Relaxed structures: P63/mmc Sr(10-10) on Fm-3m PbF2(111)

1 cell of Sr(10-10) on 2 of PbF2(111), with [1-210] along [10-1]; the film is strained by +1.6% and −2.5% in the plane and +0.7% along its normal. The learned potential PET-MAD placed the film on the substrate, for up to three pairs of terminations. DFT then relaxed up to 6 Å on each side of the interface, with the rest of the substrate held and the rest of the film rigid, and the same atoms of each slab alone.

The interface (F24Pb12Sr8), relaxed in r2SCAN+rVV10:
44
Lattice="4.1675 0 0 0 7.2183 0 0 0 46.08" pbc="T T F"
F 4.166 0.006 6.663
F 2.083 3.616 6.663
Pb 2.077 1.208 7.326
Pb 4.161 4.817 7.326
F 4.167 2.412 8.252
F 2.083 6.021 8.252
F 2.085 1.206 9.787
F 0.001 4.815 9.787
Pb 4.164 2.409 10.713
Pb 2.08 6.019 10.713
F 0 0 11.583
F 2.084 3.609 11.583
F 0 2.406 13.284
F 2.084 6.015 13.284
Pb 0 0 14.135
Pb 2.084 3.609 14.135
F 2.084 1.203 14.986
F 0 4.812 14.986
F 0 0 16.687
F 2.084 3.609 16.687
Pb 2.084 1.203 17.538
Pb 0 4.812 17.538
F 0 2.406 18.388
F 2.084 6.015 18.388
F 2.084 1.203 20.09
F 0 4.812 20.09
Pb 0 2.434 20.931
Pb 2.084 5.986 20.939
F 2.084 3.634 21.614
F 0.001 7.183 21.872
F 2.083 6.095 23.522
F 0 2.317 23.57
Pb 0 0.002 24.251
Pb 2.084 3.511 24.497
F 0 4.821 25.059
F 2.084 1.093 25.503
Sr 0 4.819 27.365
Sr 2.083 1.279 27.852
Sr 2.083 4.828 30.718
Sr 0 1.22 31.818
Sr 4.167 4.83 34.218
Sr 2.086 1.222 35.568
Sr 2.083 4.826 37.951
Sr 0.002 1.217 39.211

The strained slab of P63/mmc Sr(10-10) alone (Sr8), relaxed in r2SCAN+rVV10:
8
Lattice="4.1675 0 0 0 7.2183 0 0 0 25.6" pbc="T T F"
Sr 0.002 4.84 6.623
Sr 2.088 1.225 7.863
Sr 2.081 4.834 10.246
Sr 0.002 1.227 11.584
Sr 0.001 4.837 13.984
Sr 2.088 1.23 15.335
Sr 2.085 4.833 17.717
Sr 0.004 1.224 18.977
